Relaxed structures from a DFT study of an adatom of Mo on the Se face on free-standing monolayer MoSSe (Janus 2H)

They can include metastable forms and reference structures, such as a clean host or a free molecule. Learned potentials proposed many of the starting structures, and made any amorphous part.

A slab (Mo37S36Se36, charge -2, net moment 8 μB), relaxed in r2SCAN+rVV10:
109
Lattice="19.4219 0 0 -9.7109 16.8198 0 0 0 19" pbc="T T F"
Mo 0.002 0 6.884
Se 0 1.915 8.859
Se 3.253 1.878 8.886
Se 6.482 1.871 8.905
Se 9.711 1.869 8.91
Se 12.94 1.87 8.905
Se 16.168 1.877 8.886
Se -1.626 4.688 8.896
Se 1.625 4.688 8.897
Se 4.861 4.677 8.905
Se 8.094 4.673 8.91
Se 11.327 4.673 8.911
Se 14.56 4.677 8.905
Se -3.238 7.479 8.908
Se 0 7.48 8.907
Se 3.238 7.479 8.908
Se 6.474 7.475 8.91
Se 9.711 7.472 8.911
Se 12.947 7.475 8.91
Se -4.852 10.275 8.909
Se -1.617 10.279 8.91
Se 1.617 10.279 8.91
Se 4.852 10.275 8.909
Se 8.09 10.27 8.905
Se 11.331 10.27 8.905
Se -6.463 13.067 8.897
Se -3.233 13.079 8.908
Se 0 13.08 8.91
Se 3.233 13.079 8.908
Se 6.463 13.068 8.897
Se 9.71 13.063 8.887
Se -8.052 15.861 8.859
Se -4.838 15.883 8.897
Se -1.614 15.884 8.909
Se 1.614 15.884 8.909
Se 4.838 15.883 8.897
Se 8.051 15.861 8.86
Mo 0 0 10.535
Mo 3.248 0.009 10.574
Mo 6.478 0.001 10.592
Mo 9.711 0 10.598
Mo 12.944 0.001 10.592
Mo 16.173 0.008 10.575
Mo 1.632 2.808 10.574
Mo 4.861 2.806 10.588
Mo 8.094 2.804 10.597
Mo 11.328 2.804 10.597
Mo 14.561 2.806 10.589
Mo 17.79 2.809 10.574
Mo -3.24 5.609 10.592
Mo 0 5.606 10.587
Mo 3.24 5.609 10.592
Mo 6.475 5.607 10.597
Mo 9.711 5.606 10.599
Mo 12.946 5.607 10.597
Mo -4.856 8.409 10.597
Mo -1.619 8.41 10.596
Mo 1.618 8.41 10.596
Mo 4.856 8.409 10.598
Mo 8.092 8.407 10.597
Mo 11.329 8.407 10.597
Mo -6.473 11.209 10.592
Mo -3.236 11.212 10.597
Mo 0 11.213 10.598
Mo 3.236 11.212 10.597
Mo 6.473 11.209 10.592
Mo 9.711 11.206 10.589
Mo -4.855 14.016 10.588
Mo -1.618 14.016 10.596
Mo 1.618 14.015 10.597
Mo 4.855 14.016 10.588
Mo 8.094 14.002 10.575
Mo 11.328 14.001 10.574
S 0 1.857 12.065
S 3.237 1.868 12.097
S 6.473 1.869 12.111
S 9.711 1.868 12.116
S 12.948 1.869 12.111
S 16.185 1.869 12.097
S -1.62 4.666 12.102
S 1.619 4.666 12.102
S 4.855 4.671 12.111
S 8.092 4.672 12.116
S 11.329 4.672 12.116
S 14.566 4.671 12.111
S -3.237 7.474 12.114
S 0 7.471 12.111
S 3.237 7.474 12.114
S 6.474 7.475 12.115
S 9.711 7.475 12.116
S 12.948 7.475 12.116
S -4.856 10.279 12.114
S -1.619 10.278 12.116
S 1.619 10.278 12.115
S 4.856 10.279 12.114
S 8.093 10.278 12.111
S 11.329 10.279 12.111
S -6.479 13.083 12.103
S -3.24 13.084 12.111
S 0 13.082 12.116
S 3.24 13.084 12.111
S 6.479 13.083 12.103
S 9.711 13.081 12.098
S -8.102 15.891 12.065
S -4.86 15.889 12.103
S -1.62 15.885 12.114
S 1.619 15.885 12.114
S 4.86 15.889 12.103
S 8.103 15.891 12.066

A slab (Mo37S36Se36, charge -2, net moment 2 μB), relaxed in HSE06:
109
Lattice="19.289 0 0 -9.6445 16.7047 0 0 0 19" pbc="T T F"
Mo 0 0 7.198
Se -0.002 2.064 8.29
Se -7.857 15.671 8.291
Se 7.857 15.674 8.288
Se 3.232 1.865 8.514
Se 16.058 1.865 8.515
Se 9.645 12.973 8.514
Se 6.444 1.853 8.589
Se 9.645 1.853 8.604
Se 12.847 1.853 8.589
Se 8.039 4.641 8.603
Se 11.251 4.641 8.603
Se -1.627 4.667 8.577
Se 1.628 4.667 8.576
Se 4.827 4.653 8.588
Se 14.463 4.653 8.589
Se -3.214 7.436 8.599
Se 0 7.436 8.593
Se 3.215 7.435 8.599
Se 6.428 7.426 8.604
Se 9.645 7.422 8.603
Se 12.862 7.426 8.604
Se -4.812 10.203 8.599
Se -1.604 10.21 8.603
Se 1.605 10.21 8.603
Se 4.813 10.204 8.599
Se 8.028 10.198 8.588
Se 11.261 10.198 8.589
Se -6.415 12.961 8.576
Se -3.204 12.987 8.594
Se 0 12.989 8.603
Se 3.205 12.987 8.593
Se 6.417 12.962 8.576
Se -4.789 15.78 8.576
Se -1.597 15.771 8.599
Se 1.598 15.771 8.599
Se 4.79 15.781 8.577
Mo -0.001 0 10.027
Mo 3.235 0.045 10.222
Mo 16.056 0.045 10.223
Mo 1.657 2.778 10.222
Mo 4.822 2.784 10.247
Mo 14.468 2.784 10.248
Mo 17.633 2.778 10.222
Mo 9.644 11.137 10.247
Mo 8.068 13.881 10.222
Mo 11.223 13.881 10.222
Mo 8.039 2.784 10.281
Mo 11.251 2.784 10.281
Mo -3.217 5.58 10.275
Mo 0.001 5.571 10.256
Mo 3.218 5.58 10.273
Mo 6.431 5.569 10.281
Mo 9.645 5.568 10.285
Mo 12.859 5.569 10.282
Mo -4.818 8.355 10.286
Mo -1.605 8.356 10.284
Mo 1.606 8.356 10.283
Mo 4.819 8.355 10.285
Mo 8.037 8.351 10.281
Mo 11.253 8.351 10.281
Mo -6.42 11.128 10.274
Mo -3.21 11.136 10.284
Mo 0 11.136 10.287
Mo 3.211 11.136 10.283
Mo 6.421 11.128 10.274
Mo -4.819 13.919 10.257
Mo -1.605 13.917 10.284
Mo 1.606 13.917 10.283
Mo 4.82 13.919 10.256
Mo -3.203 16.701 10.274
Mo 0 16.7 10.286
Mo 3.203 16.701 10.274
S 0.001 1.783 11.615
S -8.1 15.813 11.615
S 8.1 15.812 11.615
S 3.21 1.853 11.752
S 6.418 1.856 11.782
S 9.645 1.855 11.798
S 12.872 1.855 11.783
S 16.08 1.853 11.752
S -1.6 4.617 11.763
S 1.602 4.617 11.762
S 4.816 4.63 11.782
S 8.035 4.639 11.798
S 11.255 4.639 11.798
S 14.474 4.63 11.783
S -3.21 7.424 11.8
S 0.001 7.413 11.792
S 3.211 7.424 11.799
S 6.429 7.425 11.797
S 9.645 7.427 11.798
S 12.861 7.425 11.798
S -4.82 10.213 11.8
S -1.606 10.209 11.802
S 1.607 10.209 11.802
S 4.821 10.213 11.799
S 8.043 10.22 11.783
S 11.246 10.22 11.783
S -6.446 13.01 11.763
S -3.224 12.998 11.792
S 0.001 12.992 11.802
S 3.225 12.998 11.791
S 6.447 13.01 11.762
S 9.645 12.999 11.752
S -4.845 15.783 11.763
S -1.61 15.773 11.8
S 1.61 15.773 11.8
S 4.846 15.782 11.763

A slab (Mo37S36Se36, charge -2, net moment 4 μB), relaxed in HSE06:
109
Lattice="19.289 0 0 -9.6445 16.7047 0 0 0 19" pbc="T T F"
Mo 9.641 16.703 7.101
Se 7.9 15.697 8.361
Se 0.025 1.991 8.458
Se -7.907 15.731 8.457
Se 3.231 1.865 8.618
Se 16.057 1.865 8.614
Se 9.644 12.974 8.615
Se 6.443 1.858 8.681
Se 9.647 1.855 8.699
Se 12.85 1.855 8.69
Se -1.626 4.644 8.686
Se 8.042 4.643 8.7
Se 11.252 4.642 8.702
Se 14.464 4.65 8.692
Se 1.621 4.68 8.656
Se 4.83 4.651 8.681
Se -3.215 7.43 8.698
Se -0.004 7.434 8.688
Se 3.217 7.438 8.692
Se 6.431 7.427 8.699
Se 9.646 7.424 8.702
Se 12.861 7.425 8.704
Se -4.818 10.205 8.698
Se -1.607 10.209 8.699
Se 1.606 10.212 8.695
Se 4.819 10.209 8.696
Se 8.032 10.201 8.69
Se 11.259 10.202 8.692
Se -6.437 12.975 8.687
Se -3.209 12.984 8.688
Se 0.002 12.989 8.695
Se 3.211 12.99 8.689
Se 6.432 12.974 8.684
Se -4.781 15.768 8.656
Se -1.594 15.772 8.692
Se 1.606 15.773 8.696
Se 4.808 15.788 8.684
Mo 0.004 0.002 10.167
Mo 3.235 0.016 10.301
Mo 16.069 0.059 10.338
Mo 1.631 2.793 10.301
Mo 4.82 2.783 10.346
Mo 17.629 2.753 10.344
Mo 8.086 13.886 10.338
Mo 11.198 13.891 10.345
Mo 6.437 -0.001 10.362
Mo 12.852 -0.001 10.375
Mo 8.038 2.784 10.376
Mo 11.25 2.785 10.381
Mo 14.469 2.784 10.355
Mo -3.217 5.577 10.376
Mo 0.006 5.569 10.353
Mo 3.218 5.575 10.362
Mo 6.43 5.569 10.376
Mo 9.645 5.569 10.384
Mo 12.859 5.569 10.383
Mo -4.819 8.354 10.384
Mo -1.607 8.354 10.38
Mo 1.604 8.356 10.375
Mo 4.821 8.355 10.38
Mo 8.037 8.35 10.381
Mo 11.253 8.352 10.383
Mo -6.423 11.13 10.376
Mo -3.213 11.136 10.38
Mo 0 11.137 10.38
Mo 3.212 11.138 10.377
Mo 6.426 11.131 10.375
Mo 9.645 11.139 10.355
Mo -4.818 13.926 10.353
Mo -1.606 13.916 10.375
Mo 1.607 13.917 10.377
Mo 4.823 13.921 10.357
Mo 0.002 16.702 10.38
S 0.002 1.797 11.745
S -8.087 15.808 11.746
S 8.092 15.808 11.743
S 3.197 1.845 11.833
S 6.416 1.855 11.877
S 9.643 1.854 11.894
S 12.869 1.856 11.885
S 16.068 1.856 11.876
S -1.599 4.614 11.863
S 1.605 4.618 11.855
S 4.814 4.629 11.877
S 8.033 4.638 11.894
S 11.254 4.639 11.899
S 14.473 4.632 11.886
S -3.21 7.424 11.899
S 0.002 7.412 11.886
S 3.211 7.421 11.889
S 6.427 7.424 11.894
S 9.644 7.427 11.899
S 12.861 7.425 11.898
S -4.82 10.213 11.899
S -1.606 10.209 11.896
S 1.607 10.208 11.895
S 4.82 10.213 11.895
S 8.042 10.216 11.885
S 11.248 10.218 11.886
S -6.448 13.013 11.863
S -3.224 13 11.886
S 0 12.992 11.895
S 3.225 12.998 11.887
S 6.448 13.012 11.864
S 9.641 12.988 11.877
S -4.843 15.785 11.855
S -1.612 15.775 11.889
S 1.61 15.772 11.895
S 4.848 15.783 11.864

A slab (Mo37S36Se36), relaxed in r2SCAN+rVV10:
109
Lattice="19.4219 0 0 -9.7109 16.8198 0 0 0 19" pbc="T T F"
Se 8.093 15.458 6.787
Se -0.039 1.821 8.838
Se 16.225 1.821 8.838
Mo 8.093 16.603 8.752
Se 3.242 1.841 8.901
Se 12.944 1.841 8.901
Se 6.474 1.863 8.885
Se 9.712 1.863 8.885
Se 1.626 4.641 8.874
Se 14.561 4.641 8.874
Se -1.618 4.658 8.869
Se 4.861 4.666 8.868
Se 8.093 4.673 8.867
Se 11.326 4.666 8.868
Se -3.24 7.463 8.859
Se 0.005 7.463 8.859
Se 3.246 7.479 8.858
Se 6.478 7.49 8.857
Se 9.708 7.49 8.857
Se 12.941 7.479 8.859
Se -4.859 10.281 8.866
Se -1.618 10.274 8.866
Se 1.623 10.281 8.866
Se 4.871 10.313 8.867
Se 8.093 10.32 8.86
Se 11.315 10.313 8.867
Se -6.483 13.092 8.893
Se -3.239 13.083 8.883
Se 0.004 13.083 8.883
Se 3.247 13.092 8.893
Se 6.509 13.173 8.889
Se 9.677 13.173 8.889
Se -4.871 15.884 8.904
Se -1.618 15.883 8.889
Se 1.635 15.884 8.904
Se -8.125 15.881 8.951
Se 4.889 15.881 8.951
Mo -1.618 8.396 10.548
Mo 1.622 8.404 10.548
Mo 4.863 8.425 10.547
Mo 8.093 8.432 10.546
Mo 11.323 8.425 10.547
Mo 14.564 8.404 10.548
Mo 1.614 2.775 10.583
Mo 4.857 2.806 10.574
Mo 8.093 2.81 10.569
Mo 11.329 2.806 10.574
Mo 14.572 2.775 10.583
Mo 17.804 2.796 10.578
Mo 0.004 5.592 10.551
Mo 3.243 5.607 10.551
Mo 6.477 5.617 10.552
Mo 9.709 5.617 10.552
Mo 12.943 5.607 10.551
Mo 16.182 5.592 10.551
Mo -6.475 11.213 10.563
Mo -3.236 11.203 10.561
Mo 0 11.203 10.561
Mo 3.239 11.213 10.563
Mo 6.491 11.251 10.561
Mo 9.695 11.251 10.561
Mo -4.853 14.009 10.584
Mo -1.618 14.009 10.575
Mo 1.617 14.009 10.584
Mo 4.859 14.01 10.604
Mo 11.327 14.01 10.604
Mo 8.093 14.176 10.57
Mo -6.471 16.814 10.619
Mo -3.235 16.818 10.581
Mo -0.001 16.817 10.581
Mo 3.235 16.814 10.619
Mo 0.041 0.015 10.728
Mo 16.145 0.015 10.728
S 3.241 1.883 12.113
S 6.478 1.876 12.096
S 9.708 1.876 12.096
S 12.946 1.884 12.113
S -1.618 4.678 12.077
S 1.632 4.668 12.079
S 4.861 4.688 12.081
S 8.093 4.689 12.08
S 11.325 4.688 12.081
S 14.554 4.668 12.079
S -3.24 7.465 12.069
S 0.005 7.465 12.069
S 3.246 7.481 12.069
S 6.479 7.493 12.07
S 9.707 7.493 12.07
S 12.94 7.481 12.069
S -4.856 10.264 12.079
S -1.618 10.26 12.078
S 1.62 10.264 12.079
S 4.871 10.293 12.076
S 8.093 10.299 12.078
S 11.315 10.293 12.076
S -6.466 13.059 12.106
S -3.232 13.064 12.096
S -0.004 13.064 12.096
S 3.23 13.059 12.106
S 6.518 13.122 12.087
S 9.669 13.122 12.087
S -4.836 15.875 12.115
S -1.618 15.879 12.101
S 1.6 15.875 12.115
S 0 1.926 12.153
S 16.186 1.926 12.153
S -8.039 15.833 12.187
S 4.803 15.833 12.187
S 8.093 15.926 12.213

A slab (Mo37S36Se36), relaxed in HSE06:
109
Lattice="19.289 0 0 -9.6445 16.7047 0 0 0 19" pbc="T T F"
Se 8.037 15.365 6.793
Mo 8.038 16.485 8.758
Se -0.036 1.812 8.858
Se 3.224 1.828 8.924
Se 12.851 1.828 8.924
Se 16.111 1.811 8.857
Se 6.431 1.85 8.912
Se 9.644 1.85 8.912
Se -1.607 4.627 8.891
Se 1.616 4.61 8.898
Se 4.828 4.634 8.893
Se 8.038 4.64 8.893
Se 11.247 4.634 8.893
Se 14.46 4.61 8.898
Se -3.218 7.412 8.884
Se 0.005 7.412 8.884
Se 3.223 7.428 8.884
Se 6.433 7.437 8.882
Se 9.642 7.437 8.882
Se 12.852 7.428 8.884
Se -4.825 10.21 8.892
Se -1.607 10.204 8.893
Se 1.611 10.21 8.892
Se 4.837 10.242 8.891
Se 8.038 10.247 8.881
Se 11.238 10.242 8.891
Se -6.435 13.002 8.917
Se -3.216 12.993 8.909
Se 0.003 12.993 8.909
Se 3.222 13.002 8.917
Se 6.461 13.083 8.908
Se 9.615 13.083 8.908
Se -4.834 15.775 8.929
Se -1.607 15.774 8.915
Se 1.62 15.775 8.929
Se -8.061 15.772 8.97
Se 4.847 15.772 8.97
Mo 1.605 2.755 10.596
Mo 4.825 2.787 10.591
Mo 8.038 2.79 10.587
Mo 11.251 2.787 10.591
Mo 14.47 2.755 10.595
Mo 17.682 2.774 10.588
Mo 0.004 5.553 10.567
Mo 3.221 5.568 10.568
Mo 6.433 5.579 10.57
Mo 9.643 5.579 10.569
Mo 12.854 5.568 10.568
Mo 16.072 5.553 10.567
Mo -1.607 8.338 10.566
Mo 1.611 8.346 10.566
Mo 14.464 8.346 10.566
Mo 4.83 8.368 10.564
Mo 8.038 8.374 10.562
Mo 11.245 8.368 10.564
Mo -6.43 11.136 10.58
Mo -3.214 11.126 10.579
Mo 0 11.126 10.579
Mo 3.216 11.136 10.58
Mo 6.448 11.174 10.574
Mo 9.627 11.174 10.574
Mo -4.819 13.913 10.602
Mo -1.607 13.913 10.594
Mo 1.605 13.913 10.602
Mo 4.824 13.915 10.616
Mo 11.251 13.915 10.616
Mo 8.038 14.08 10.575
Mo -6.423 16.7 10.634
Mo -3.212 16.702 10.6
Mo -0.002 16.702 10.599
Mo 3.209 16.7 10.633
Mo 0.043 0.017 10.731
Mo 16.032 0.016 10.731
S 3.218 1.871 12.12
S 6.434 1.864 12.107
S 9.642 1.864 12.107
S 12.857 1.871 12.12
S -1.607 4.641 12.083
S 1.62 4.633 12.086
S 14.455 4.633 12.086
S 4.828 4.656 12.092
S 8.038 4.658 12.091
S 11.247 4.656 12.092
S -3.218 7.412 12.079
S 0.005 7.412 12.079
S 3.225 7.429 12.079
S 6.435 7.442 12.079
S 9.64 7.442 12.079
S 12.851 7.429 12.079
S -4.824 10.194 12.089
S -1.607 10.189 12.089
S 1.61 10.194 12.089
S 4.84 10.224 12.084
S 8.038 10.23 12.084
S 11.235 10.224 12.084
S -6.423 12.971 12.114
S -3.21 12.974 12.107
S -0.004 12.974 12.107
S 3.21 12.971 12.114
S 6.477 13.036 12.089
S 9.598 13.036 12.089
S -4.803 15.766 12.126
S -1.607 15.77 12.113
S 1.589 15.766 12.126
S 0.001 1.91 12.157
S 16.075 1.91 12.157
S -7.986 15.725 12.191
S 4.773 15.725 12.191
S 8.038 15.819 12.207

A slab (Mo37S36Se36, charge +2, net moment 4 μB), relaxed in HSE06:
109
Lattice="19.289 0 0 -9.6445 16.7047 0 0 0 19" pbc="T T F"
Mo 9.582 16.681 7.019
Se -0.017 1.936 8.711
Se 3.249 1.873 8.723
Se 16.034 1.894 8.722
Se 1.62 4.674 8.745
Se 9.659 12.941 8.723
Se 6.419 12.959 8.744
Se -7.975 15.723 8.715
Se 7.971 15.741 8.685
Se -4.786 15.769 8.746
Se 4.787 15.784 8.745
Se 6.45 1.859 8.757
Se 9.644 1.859 8.77
Se 12.835 1.867 8.76
Se 8.042 4.643 8.77
Se 11.246 4.645 8.774
Se -1.628 4.673 8.755
Se 4.836 4.655 8.756
Se 14.449 4.661 8.766
Se -3.219 7.436 8.775
Se -0.001 7.434 8.77
Se 3.218 7.435 8.766
Se 6.432 7.422 8.77
Se 9.646 7.416 8.774
Se 12.858 7.424 8.778
Se -4.814 10.199 8.775
Se -1.605 10.209 8.779
Se 1.607 10.21 8.774
Se 4.817 10.199 8.765
Se 8.035 10.183 8.759
Se 11.262 10.183 8.766
Se -6.41 12.959 8.756
Se -3.206 12.986 8.771
Se 0.002 12.991 8.775
Se 3.211 12.99 8.763
Se -1.596 15.774 8.768
Se 1.596 15.777 8.766
Mo 3.227 0.012 10.401
Mo 6.435 0.003 10.443
Mo 12.853 0.009 10.442
Mo 16.07 0.039 10.398
Mo 1.625 2.786 10.399
Mo 4.829 2.788 10.429
Mo 14.455 2.792 10.436
Mo 17.648 2.783 10.414
Mo 0 5.561 10.439
Mo 3.221 5.57 10.441
Mo 6.434 11.127 10.441
Mo 9.645 11.124 10.435
Mo -4.827 13.924 10.441
Mo 4.837 13.929 10.428
Mo 8.068 13.899 10.396
Mo 11.238 13.893 10.415
Mo 9.637 16.701 10.375
Mo 9.645 0.003 10.455
Mo 8.038 2.787 10.453
Mo 11.246 2.789 10.456
Mo 6.433 5.568 10.453
Mo 9.642 5.567 10.461
Mo 12.852 5.57 10.461
Mo 16.065 5.573 10.451
Mo 8.038 8.345 10.455
Mo 11.25 8.346 10.461
Mo -1.608 8.351 10.461
Mo 1.611 8.351 10.456
Mo 4.826 8.35 10.454
Mo 14.465 8.351 10.464
Mo -3.216 11.136 10.461
Mo 0.003 11.138 10.462
Mo 3.222 11.138 10.452
Mo 12.86 11.126 10.452
Mo -1.606 13.924 10.457
Mo 1.613 13.926 10.453
S 0.002 1.838 11.896
S 3.213 1.855 11.932
S 16.066 1.857 11.949
S 1.614 4.62 11.944
S 6.457 13 11.936
S 9.641 12.986 11.947
S -8.053 15.787 11.897
S -4.835 15.791 11.946
S 4.843 15.796 11.937
S 8.048 15.783 11.889
S 6.424 1.859 11.96
S 9.641 1.858 11.974
S 12.858 1.86 11.965
S -1.612 4.624 11.951
S 4.822 4.634 11.96
S 8.034 4.639 11.976
S 11.247 4.64 11.98
S 14.462 4.637 11.969
S -3.216 7.421 11.978
S 0.004 7.411 11.967
S 3.218 7.418 11.969
S 6.43 7.421 11.973
S 9.641 7.421 11.979
S 12.856 7.422 11.981
S -4.825 10.209 11.979
S -1.606 10.208 11.978
S 1.616 10.209 11.973
S 4.83 10.21 11.968
S 8.04 10.206 11.964
S 11.246 10.206 11.969
S -6.444 12.996 11.953
S -3.223 13.001 11.969
S 0.006 12.998 11.974
S 3.236 13.004 11.958
S -1.61 15.782 11.971
S 1.613 15.782 11.969

A slab (Mo37S36Se36, charge +1, net moment 5 μB), relaxed in HSE06:
109
Lattice="19.289 0 0 -9.6445 16.7047 0 0 0 19" pbc="T T F"
Mo 0.001 -0.001 6.93
Se 0 1.91 8.833
Se 3.235 1.868 8.842
Se 16.054 1.868 8.842
Se 9.644 12.969 8.842
Se -7.99 15.749 8.833
Se 7.99 15.749 8.834
Se 6.443 1.859 8.86
Se 9.644 1.857 8.867
Se 12.846 1.859 8.86
Se 8.04 4.642 8.867
Se 11.249 4.642 8.867
Se -1.618 4.663 8.853
Se 1.618 4.663 8.853
Se 4.831 4.65 8.86
Se 14.458 4.65 8.86
Se -3.217 7.432 8.866
Se 0 7.431 8.866
Se 3.217 7.432 8.866
Se 6.43 7.424 8.867
Se 9.644 7.42 8.867
Se 12.859 7.424 8.867
Se -4.817 10.203 8.866
Se -1.606 10.209 8.871
Se 1.606 10.209 8.871
Se 4.817 10.203 8.866
Se 8.033 10.196 8.86
Se 11.256 10.196 8.86
Se -6.415 12.972 8.853
Se -3.209 12.989 8.866
Se 0 12.991 8.871
Se 3.209 12.989 8.866
Se 6.415 12.972 8.853
Se -4.797 15.774 8.853
Se -1.6 15.775 8.866
Se 1.6 15.775 8.866
Se 4.797 15.774 8.853
Mo 0 0 10.496
Mo 3.229 0.009 10.521
Mo 6.435 0.002 10.544
Mo 12.854 0.002 10.544
Mo 16.06 0.009 10.521
Mo 1.623 2.791 10.521
Mo 4.828 2.787 10.536
Mo 8.039 2.786 10.55
Mo 11.25 2.786 10.55
Mo 14.461 2.788 10.536
Mo 17.666 2.791 10.521
Mo 0 5.566 10.54
Mo 3.219 5.572 10.544
Mo 6.433 5.569 10.549
Mo 12.856 5.569 10.55
Mo 16.069 5.572 10.544
Mo 8.038 8.349 10.55
Mo 11.251 8.349 10.55
Mo 6.429 11.131 10.544
Mo 9.644 11.129 10.536
Mo 12.86 11.131 10.544
Mo -4.824 13.922 10.54
Mo 4.824 13.922 10.54
Mo 8.038 13.904 10.521
Mo 11.251 13.904 10.521
Mo 9.644 0.002 10.552
Mo 9.644 5.568 10.552
Mo -1.609 8.352 10.552
Mo 1.608 8.352 10.552
Mo 4.824 8.351 10.552
Mo 14.465 8.351 10.552
Mo -3.216 11.136 10.552
Mo 0 11.136 10.555
Mo 3.216 11.136 10.552
Mo -1.607 13.922 10.552
Mo 1.607 13.922 10.552
S 0 1.849 12.016
S 3.217 1.857 12.046
S 16.072 1.857 12.046
S 9.645 12.99 12.046
S -8.043 15.78 12.016
S 8.043 15.78 12.016
S 6.429 1.859 12.061
S 9.644 1.858 12.068
S 12.86 1.859 12.061
S -1.611 4.633 12.053
S 1.611 4.633 12.052
S 4.824 4.638 12.061
S 8.038 4.64 12.068
S 11.251 4.64 12.068
S 14.465 4.638 12.061
S -3.217 7.422 12.067
S 0 7.417 12.064
S 3.217 7.422 12.067
S 6.432 7.423 12.068
S 9.644 7.424 12.068
S 12.857 7.423 12.068
S -4.825 10.208 12.067
S -1.609 10.207 12.07
S 1.609 10.207 12.07
S 4.825 10.208 12.067
S 8.04 10.208 12.061
S 11.249 10.208 12.061
S -6.438 12.993 12.053
S -3.221 12.996 12.064
S 0 12.994 12.07
S 3.221 12.996 12.064
S 6.438 12.993 12.053
S -4.826 15.784 12.053
S -1.609 15.779 12.067
S 1.608 15.779 12.067
S 4.826 15.783 12.053

A slab (Mo37S36Se36, charge +1, net moment 5 μB), relaxed in HSE06:
109
Lattice="19.289 0 0 -9.6445 16.7047 0 0 0 19" pbc="T T F"
Mo 9.634 16.7 6.927
Se -0.002 1.909 8.836
Se 3.235 1.867 8.847
Se 16.052 1.866 8.848
Se 9.643 12.968 8.848
Se -7.992 15.749 8.836
Se 7.988 15.748 8.839
Se 6.441 1.858 8.864
Se 9.643 1.856 8.871
Se 12.846 1.858 8.865
Se 4.83 4.649 8.864
Se 8.039 4.641 8.87
Se 11.248 4.641 8.87
Se 14.457 4.649 8.864
Se -1.619 4.661 8.857
Se 1.616 4.661 8.857
Se -3.218 7.43 8.87
Se -0.001 7.429 8.87
Se 3.216 7.431 8.87
Se 6.429 7.423 8.871
Se 9.643 7.42 8.87
Se 12.857 7.423 8.871
Se -4.819 10.202 8.87
Se -1.607 10.208 8.874
Se 1.605 10.208 8.874
Se 4.816 10.202 8.87
Se 8.031 10.196 8.865
Se 11.254 10.195 8.864
Se -6.417 12.972 8.857
Se -3.211 12.989 8.87
Se -0.001 12.99 8.874
Se 3.209 12.989 8.87
Se 6.414 12.972 8.858
Se -4.799 15.774 8.857
Se -1.602 15.774 8.87
Se 1.599 15.774 8.87
Se 4.796 15.773 8.858
Mo -0.001 -0.001 10.5
Mo 3.226 0.009 10.526
Mo 6.434 0.002 10.548
Mo 12.853 0.001 10.549
Mo 16.059 0.009 10.527
Mo 1.621 2.79 10.526
Mo 4.827 2.787 10.541
Mo 14.459 2.787 10.541
Mo 17.666 2.79 10.526
Mo -0.001 5.564 10.544
Mo 3.218 5.571 10.548
Mo 16.068 5.571 10.548
Mo 6.427 11.13 10.549
Mo 9.643 11.128 10.541
Mo 12.859 11.13 10.548
Mo -4.826 13.921 10.544
Mo 4.823 13.921 10.545
Mo 8.037 13.903 10.527
Mo 11.249 13.904 10.526
Mo 9.643 0.001 10.555
Mo 8.038 2.786 10.553
Mo 11.248 2.786 10.553
Mo 6.432 5.568 10.553
Mo 9.643 5.567 10.555
Mo 12.855 5.568 10.553
Mo 8.037 8.348 10.553
Mo 11.25 8.348 10.553
Mo -1.61 8.351 10.555
Mo 1.607 8.351 10.555
Mo 4.822 8.351 10.555
Mo 14.464 8.351 10.555
Mo -3.217 11.135 10.555
Mo -0.001 11.136 10.558
Mo 3.215 11.135 10.556
Mo -1.609 13.921 10.555
Mo 1.606 13.921 10.556
S -0.001 1.848 12.02
S -8.044 15.78 12.02
S 8.042 15.779 12.021
S 3.216 1.857 12.051
S 6.428 1.858 12.065
S 9.643 1.858 12.072
S 12.858 1.858 12.065
S 16.07 1.857 12.052
S -1.612 4.632 12.057
S 1.61 4.632 12.057
S 4.823 4.638 12.065
S 8.037 4.64 12.072
S 11.25 4.64 12.072
S 14.463 4.638 12.065
S -3.218 7.421 12.071
S -0.001 7.416 12.068
S 3.215 7.421 12.071
S 6.431 7.422 12.071
S 9.643 7.423 12.072
S 12.856 7.422 12.072
S -4.826 10.207 12.071
S -1.61 10.207 12.073
S 1.607 10.207 12.073
S 4.823 10.207 12.071
S 8.039 10.206 12.065
S 11.248 10.206 12.065
S -6.439 12.992 12.057
S -3.222 12.995 12.068
S -0.002 12.993 12.073
S 3.219 12.995 12.068
S 6.436 12.992 12.058
S 9.644 12.988 12.052
S -4.828 15.783 12.057
S -1.61 15.778 12.071
S 1.607 15.778 12.071
S 4.825 15.782 12.058
